Relaxed structures: P63/mmc Mg(10-11) on Pmmn TaNi3(010)

5 cells of Mg(10-11) on 5 of TaNi3(010), with [2-1-1-3] along [10-1]; the film is strained by +1.1% and +0.6% in the plane and −0.6% along its normal. The learned potential PET-MAD placed the film on the substrate, for up to three pairs of terminations. DFT then relaxed up to 6 Å on each side of the interface, with the rest of the substrate held and the rest of the film rigid, and the same atoms of each slab alone.

The interface (Mg50Ni75Ta25), relaxed in r2SCAN+rVV10:
150
Lattice="4.1985 4.4928 0 -12.5955 8.9857 0 0 0 35.84" pbc="T T F"
Ni -0.003 0.766 6.526
Ni -4.201 5.259 6.526
Ni -0.002 5.259 6.526
Ni -8.399 9.752 6.526
Ni -4.201 9.752 6.526
Ta -2.099 3.852 6.636
Ta 2.099 3.852 6.636
Ta -10.496 8.344 6.636
Ta -6.298 8.344 6.636
Ta -2.099 8.344 6.636
Ni -2.101 1.552 7.715
Ni -0.002 2.939 7.719
Ni -6.3 6.045 7.715
Ni -2.101 6.045 7.715
Ni -8.399 7.432 7.719
Ni -4.2 7.432 7.719
Ni -0.002 7.432 7.719
Ni -10.498 10.538 7.715
Ni -6.3 10.538 7.715
Ni -8.399 11.925 7.719
Ta -0.004 0.681 8.981
Ni -2.102 3.685 9.008
Ni 2.096 3.685 9.008
Ta -4.203 5.174 8.981
Ta -0.004 5.174 8.981
Ni -10.499 8.178 9.008
Ni -6.301 8.178 9.008
Ni -2.102 8.178 9.008
Ta -8.401 9.667 8.981
Ta -4.203 9.667 8.981
Ni -2.1 1.541 10.282
Ni -0.001 2.96 10.268
Ni -6.298 6.033 10.282
Ni -2.1 6.033 10.282
Ni -8.398 7.453 10.268
Ni -4.199 7.453 10.268
Ni -0.001 7.453 10.268
Ni -10.497 10.526 10.282
Ni -6.298 10.526 10.282
Ni -8.398 11.946 10.268
Ni 0 0.814 11.535
Ta -2.099 3.817 11.535
Ta 2.099 3.817 11.535
Ni -4.199 5.306 11.535
Ni 0 5.307 11.535
Ta -10.496 8.309 11.535
Ta -6.298 8.309 11.535
Ta -2.099 8.31 11.535
Ni -8.397 9.799 11.535
Ni -4.199 9.799 11.535
Ni -2.1 1.538 12.79
Ni -0.004 2.96 12.795
Ni -6.298 6.03 12.791
Ni -2.103 6.027 12.784
Ni -8.393 7.453 12.801
Ni -4.2 7.451 12.8
Ni 0 7.45 12.799
Ni -10.495 10.523 12.786
Ni -6.294 10.524 12.785
Ni -8.394 11.945 12.797
Ni 2.101 3.684 14.039
Ni -10.49 8.178 14.046
Ni -2.103 8.165 14.049
Ta 0.001 0.682 14.075
Ni -2.107 3.679 14.065
Ta -4.205 5.165 14.075
Ta -0.003 5.17 14.071
Ni -6.293 8.175 14.057
Ta -8.389 9.669 14.077
Ta -4.196 9.664 14.076
Ni -2.101 1.538 15.302
Ni -0.012 2.967 15.292
Ni -6.301 6.037 15.304
Ni -2.107 6.011 15.279
Ni -8.385 7.465 15.302
Ni -4.204 7.451 15.305
Ni -0.005 7.453 15.308
Ni -10.492 10.53 15.284
Ni -6.284 10.528 15.284
Ni -8.382 11.96 15.302
Ta 2.102 3.791 16.527
Ta -10.476 8.325 16.549
Ta -2.112 8.299 16.548
Ni 0.019 0.855 16.623
Ta -2.116 3.778 16.615
Ni -4.221 5.316 16.621
Ni -0.016 5.325 16.61
Ta -6.294 8.311 16.585
Ni -4.197 9.838 16.624
Ni -8.374 9.858 16.628
Ni -2.162 6.055 17.697
Ni -6.287 10.577 17.73
Ni -0.006 3.019 17.804
Ni 2.093 5.943 17.776
Ni -6.309 6.004 17.777
Ni -4.238 7.488 17.837
Ni -0.031 7.485 17.849
Ni -8.37 7.559 17.834
Ni -10.433 10.54 17.771
Ni -8.357 12.061 17.844
Mg -0.232 5.302 19.217
Mg 0.132 0.964 19.288
Mg -4.17 5.299 19.302
Mg -4.27 9.909 19.255
Mg -8.274 9.966 19.322
Mg 2.165 3.462 19.484
Mg -2.24 7.787 19.513
Mg -10.393 7.851 19.543
Mg -6.26 7.697 19.647
Mg -2.199 3.006 19.679
Mg -6.645 5.417 21.842
Mg -0.522 7.347 21.822
Mg -10.311 10.488 21.813
Mg -8.451 8.017 21.889
Mg 0.835 4.454 21.971
Mg -4.061 7.267 22.105
Mg -5.896 9.867 22.062
Mg -7.839 12.432 22.062
Mg -0.835 1.798 22.25
Mg -2.272 4.727 22.169
Mg 2.716 3.936 24.28
Mg -4.841 4.834 24.28
Mg 1.037 6.631 24.28
Mg -6.521 7.53 24.28
Mg -8.2 10.226 24.28
Mg -0.464 3.822 24.68
Mg -2.144 6.518 24.68
Mg -9.701 7.417 24.68
Mg -3.823 9.214 24.68
Mg -11.38 10.112 24.68
Mg -1.206 1.487 26.666
Mg -2.885 4.182 26.666
Mg -4.565 6.878 26.666
Mg -6.244 9.574 26.666
Mg -7.924 12.269 26.666
Mg 1.491 3.171 27.098
Mg -0.189 5.867 27.098
Mg -7.746 6.765 27.098
Mg -1.868 8.562 27.098
Mg -9.425 9.461 27.098
Mg 0.742 0.828 29.107
Mg -0.937 3.524 29.107
Mg -2.617 6.22 29.107
Mg -4.296 8.915 29.107
Mg -5.975 11.611 29.107
Mg -4.087 3.434 29.463
Mg 1.791 5.231 29.463
Mg -5.767 6.13 29.463
Mg -7.446 8.826 29.463
Mg -9.125 11.521 29.463

The strained slab of P63/mmc Mg(10-11) alone (Mg50), relaxed in r2SCAN+rVV10:
50
Lattice="4.1985 4.4928 0 -12.5955 8.9857 0 0 0 23.04" pbc="T T F"
Mg 0.449 2.53 6.475
Mg -1.23 5.225 6.475
Mg -2.909 7.921 6.475
Mg -10.467 8.819 6.475
Mg -4.589 10.617 6.475
Mg -2.683 2.442 6.831
Mg 3.195 4.24 6.831
Mg -4.362 5.138 6.831
Mg -6.042 7.834 6.831
Mg -7.721 10.53 6.831
Mg 0.758 4.591 8.861
Mg -6.799 5.49 8.861
Mg -0.922 7.287 8.861
Mg -8.479 8.185 8.861
Mg -10.158 10.881 8.861
Mg -0.738 1.777 9.303
Mg -2.418 4.473 9.303
Mg -4.097 7.169 9.303
Mg -5.777 9.864 9.303
Mg -7.456 12.56 9.303
Mg 2.701 3.93 11.32
Mg -4.857 4.828 11.32
Mg 1.021 6.626 11.32
Mg -6.536 7.524 11.32
Mg -8.216 10.22 11.32
Mg -0.48 3.817 11.72
Mg -2.159 6.512 11.72
Mg -9.716 7.411 11.72
Mg -3.839 9.208 11.72
Mg -11.396 10.107 11.72
Mg -1.222 1.481 13.706
Mg -2.901 4.176 13.706
Mg -4.58 6.872 13.706
Mg -6.26 9.568 13.706
Mg -7.939 12.264 13.706
Mg 1.475 3.165 14.138
Mg -0.204 5.861 14.138
Mg -7.761 6.759 14.138
Mg -1.883 8.556 14.138
Mg -9.441 9.455 14.138
Mg 0.727 0.822 16.147
Mg -0.953 3.518 16.147
Mg -2.632 6.214 16.147
Mg -4.311 8.909 16.147
Mg -5.991 11.605 16.147
Mg -4.103 3.428 16.503
Mg 1.775 5.226 16.503
Mg -5.782 6.124 16.503
Mg -7.462 8.82 16.503
Mg -9.141 11.515 16.503

The interface (Mg50Ni75Ta25), relaxed in r2SCAN+rVV10:
150
Lattice="4.1985 4.4928 0 -12.5955 8.9857 0 0 0 38.4" pbc="T T F"
Ni 0.002 2.907 7.537
Ni -8.395 7.399 7.537
Ni -4.196 7.399 7.537
Ni 0.002 7.399 7.537
Ni -8.395 11.892 7.537
Ni 0 0.746 8.466
Ni -4.198 5.239 8.466
Ni 0 5.239 8.466
Ni -8.397 9.732 8.466
Ni -4.198 9.732 8.466
Ta -2.097 3.84 8.594
Ta 2.102 3.84 8.594
Ta -10.494 8.333 8.594
Ta -6.295 8.333 8.594
Ta -2.097 8.333 8.594
Ni -2.098 1.55 9.741
Ni -6.297 6.043 9.741
Ni -2.098 6.043 9.741
Ni -10.495 10.536 9.741
Ni -6.297 10.536 9.741
Ni 0.001 2.915 9.856
Ni -8.396 7.407 9.856
Ni -4.197 7.407 9.856
Ni 0.001 7.407 9.856
Ni -8.396 11.9 9.856
Ta -0.001 0.677 11.014
Ni -2.101 3.688 11.038
Ni 2.098 3.688 11.038
Ta -4.2 5.169 11.014
Ta -0.001 5.169 11.014
Ni -10.498 8.181 11.038
Ni -6.299 8.181 11.038
Ni -2.101 8.181 11.038
Ta -8.398 9.662 11.014
Ta -4.2 9.662 11.014
Ni -2.099 1.536 12.307
Ni -0.001 2.959 12.307
Ni -6.298 6.029 12.307
Ni -2.1 6.029 12.307
Ni -8.398 7.452 12.307
Ni -4.199 7.452 12.307
Ni 0 7.452 12.307
Ni -10.496 10.522 12.307
Ni -6.298 10.522 12.307
Ni -8.398 11.945 12.307
Ni 0 0.814 13.563
Ta -2.099 3.817 13.563
Ta 2.099 3.817 13.563
Ni -4.199 5.306 13.563
Ni 0 5.307 13.563
Ta -10.496 8.309 13.563
Ta -6.298 8.309 13.563
Ta -2.099 8.31 13.563
Ni -8.397 9.799 13.563
Ni -4.199 9.799 13.563
Ni -2.092 1.541 14.821
Ni 0.006 2.956 14.817
Ni -6.307 6.027 14.834
Ni -2.099 6.034 14.811
Ni -8.396 7.448 14.829
Ni 0.002 7.445 14.823
Ni -4.205 7.453 14.817
Ni -10.489 10.521 14.825
Ni -6.293 10.518 14.841
Ni -8.39 11.939 14.822
Ta 0.01 0.673 16.11
Ni -2.095 3.697 16.066
Ni 2.11 3.699 16.063
Ta -4.209 5.159 16.091
Ta 0.009 5.173 16.103
Ni -10.488 8.177 16.084
Ni -6.301 8.173 16.096
Ni -2.105 8.188 16.073
Ta -8.387 9.655 16.122
Ta -4.201 9.659 16.133
Ni 0.01 2.935 17.278
Ni -2.107 6.045 17.33
Ni -8.394 7.425 17.31
Ni -4.213 7.409 17.274
Ni 0.014 7.422 17.317
Ni -8.386 11.913 17.288
Ni -2.086 1.586 17.37
Ni -6.306 6.038 17.421
Ni -10.487 10.561 17.384
Ni -6.285 10.55 17.446
Ta -2.049 3.887 18.508
Ta 2.079 3.879 18.502
Ta -2.073 8.266 18.532
Ta -10.528 8.393 18.529
Ni -4.222 5.18 18.631
Ta -6.277 8.327 18.561
Ni -0.038 0.768 18.689
Ni 0.031 5.296 18.68
Ni -8.371 9.69 18.691
Ni -4.168 9.681 18.738
Ni -4.021 7.228 19.632
Ni 0.091 2.888 19.682
Ni -8.43 7.298 19.681
Ni -8.591 11.785 19.651
Ni 0.069 7.398 19.766
Mg -1.989 1.76 20.621
Mg -6.255 6.181 20.588
Mg -6.494 10.804 20.622
Mg -3.424 5.053 21.061
Mg -0.353 4.918 21.211
Mg -12.151 9.207 21.169
Mg -8.978 9.175 21.22
Mg -4.458 8.98 21.262
Mg 2.038 2.808 21.377
Mg -1.815 7.648 21.503
Mg -3.426 2.899 23.247
Mg -6.644 8.526 23.337
Mg -8.213 11.275 23.374
Mg 2.526 4.842 23.526
Mg -5.08 5.763 23.47
Mg -9.192 6.723 23.534
Mg -0.163 3.017 23.685
Mg -10.862 9.485 23.837
Mg -1.899 5.675 23.859
Mg -3.441 8.473 23.992
Mg 2.331 2.746 25.848
Mg 0.651 5.442 25.848
Mg -6.906 6.34 25.848
Mg -1.028 8.137 25.848
Mg -8.585 9.036 25.848
Mg -0.367 1.062 26.247
Mg -2.046 3.758 26.247
Mg -3.725 6.453 26.247
Mg -5.405 9.149 26.247
Mg -7.084 11.845 26.247
Mg 0.375 3.398 28.234
Mg -1.304 6.094 28.234
Mg -8.862 6.992 28.234
Mg -2.984 8.789 28.234
Mg -10.541 9.688 28.234
Mg -2.322 1.714 28.666
Mg -4.001 4.409 28.666
Mg -5.681 7.105 28.666
Mg -7.36 9.801 28.666
Mg -9.039 12.496 28.666
Mg 0.106 1.361 30.675
Mg -1.573 4.056 30.675
Mg -3.253 6.752 30.675
Mg -4.932 9.448 30.675
Mg -6.611 12.143 30.675
Mg 1.577 4.146 31.031
Mg -5.98 5.044 31.031
Mg -0.102 6.842 31.031
Mg -7.66 7.74 31.031
Mg -9.339 10.436 31.031

The interface (Mg50Ni75Ta25), relaxed in r2SCAN+rVV10:
150
Lattice="4.1985 4.4928 0 -12.5955 8.9857 0 0 0 36" pbc="T T F"
Ni -2.099 1.518 6.537
Ni -0.003 2.921 6.519
Ni -6.298 6.011 6.537
Ni -2.099 6.011 6.537
Ni -8.4 7.414 6.519
Ni -4.202 7.414 6.519
Ni -0.003 7.414 6.519
Ni -10.496 10.504 6.537
Ni -6.298 10.504 6.537
Ni -8.4 11.907 6.519
Ni -2.101 3.682 7.585
Ni 2.098 3.682 7.585
Ni -10.498 8.175 7.585
Ni -6.299 8.175 7.585
Ni -2.101 8.175 7.585
Ta 0.001 0.685 7.679
Ta -4.197 5.178 7.679
Ta 0.001 5.178 7.679
Ta -8.396 9.671 7.679
Ta -4.197 9.671 7.679
Ni -0.001 2.965 8.946
Ni -8.398 7.457 8.946
Ni -4.199 7.458 8.946
Ni -0.001 7.458 8.946
Ni -8.398 11.95 8.946
Ni -2.1 1.536 8.959
Ni -6.298 6.028 8.959
Ni -2.1 6.028 8.959
Ni -10.497 10.521 8.959
Ni -6.298 10.521 8.959
Ta -2.101 3.814 10.149
Ta 2.098 3.814 10.149
Ta -10.498 8.307 10.149
Ta -6.299 8.307 10.149
Ta -2.101 8.307 10.149
Ni -0.002 0.811 10.179
Ni -4.2 5.304 10.179
Ni -0.002 5.304 10.179
Ni -8.399 9.796 10.179
Ni -4.2 9.797 10.179
Ni -2.099 1.537 11.431
Ni 0 2.956 11.435
Ni -6.298 6.03 11.431
Ni -2.099 6.03 11.431
Ni -8.397 7.449 11.435
Ni -4.198 7.449 11.435
Ni 0 7.449 11.435
Ni -10.496 10.523 11.431
Ni -6.298 10.523 11.431
Ni -8.397 11.942 11.435
Ta 0.001 0.674 12.681
Ni -2.097 3.687 12.702
Ni 2.103 3.688 12.693
Ta -4.2 5.16 12.677
Ta 0.001 5.165 12.68
Ni -10.496 8.179 12.7
Ni -6.301 8.171 12.694
Ni -2.101 8.17 12.702
Ta -8.398 9.655 12.679
Ta -4.2 9.651 12.682
Ni -8.405 7.441 13.947
Ni -4.206 7.44 13.949
Ni -0.001 7.448 13.944
Ni -10.493 10.522 13.946
Ni -8.394 11.945 13.949
Ni -2.094 1.548 13.963
Ni 0.006 2.965 13.952
Ni -6.307 6.013 13.954
Ni -2.104 6.021 13.968
Ni -6.302 10.524 13.964
Ni 0.01 0.814 15.176
Ta 2.11 3.833 15.247
Ni -4.205 5.279 15.171
Ni 0.001 5.296 15.176
Ta -6.313 8.296 15.237
Ni -8.402 9.786 15.175
Ni -4.212 9.775 15.183
Ta -2.09 3.8 15.279
Ta -10.497 8.286 15.273
Ta -2.116 8.274 15.268
Ni -10.486 10.575 16.427
Ni -2.054 1.555 16.526
Ni 0.025 2.958 16.505
Ni -6.321 6.043 16.464
Ni -2.123 6.005 16.527
Ni -8.42 7.403 16.502
Ni -4.229 7.403 16.502
Ni 0.007 7.417 16.466
Ni -6.315 10.509 16.512
Ni -8.391 11.928 16.496
Ta -4.286 5.093 17.546
Ta 0.107 0.666 17.556
Ta 0.033 5.172 17.554
Ta -8.493 9.623 17.562
Ta -4.167 9.593 17.575
Ni 2.14 3.714 17.834
Ni -6.375 8.232 17.769
Ni -2.073 3.696 17.899
Ni -10.498 8.088 17.936
Ni -2.103 8.084 17.883
Mg -2.118 5.762 19.516
Mg -4.737 7.404 19.519
Mg -6.378 10.148 19.533
Mg 0.232 3.211 19.641
Mg 2.229 5.655 19.581
Mg -8.19 7.506 19.624
Mg -8.557 12.111 19.586
Mg -4.042 3.176 19.652
Mg -10.453 9.785 19.89
Mg -6.533 4.862 20.039
Mg -0.097 1.179 22.037
Mg -1.86 3.774 21.98
Mg -4.847 9.505 22.006
Mg -3.329 6.687 22.118
Mg -6.63 12.096 22.059
Mg 0.65 5.655 22.217
Mg -8.204 9.455 22.248
Mg 2.499 3.014 22.306
Mg -6.491 6.81 22.396
Mg -4.939 3.985 22.532
Mg 0.215 3.413 24.451
Mg -1.464 6.109 24.451
Mg -9.022 7.008 24.451
Mg -3.144 8.805 24.451
Mg -10.701 9.703 24.451
Mg -2.965 3.3 24.851
Mg 2.913 5.097 24.851
Mg -4.644 5.996 24.851
Mg -6.324 8.692 24.851
Mg -8.003 11.387 24.851
Mg 2.171 2.761 26.838
Mg 0.492 5.457 26.838
Mg -7.066 6.356 26.838
Mg -1.188 8.153 26.838
Mg -8.745 9.051 26.838
Mg -1.01 2.649 27.27
Mg -2.689 5.344 27.27
Mg -4.369 8.04 27.27
Mg -11.926 8.939 27.27
Mg -6.048 10.736 27.27
Mg -3.438 3.002 29.279
Mg 2.44 4.799 29.279
Mg -5.118 5.697 29.279
Mg -6.797 8.393 29.279
Mg -8.476 11.089 29.279
Mg 0.969 2.014 29.635
Mg -0.71 4.709 29.635
Mg -2.39 7.405 29.635
Mg -9.947 8.303 29.635
Mg -4.069 10.101 29.635
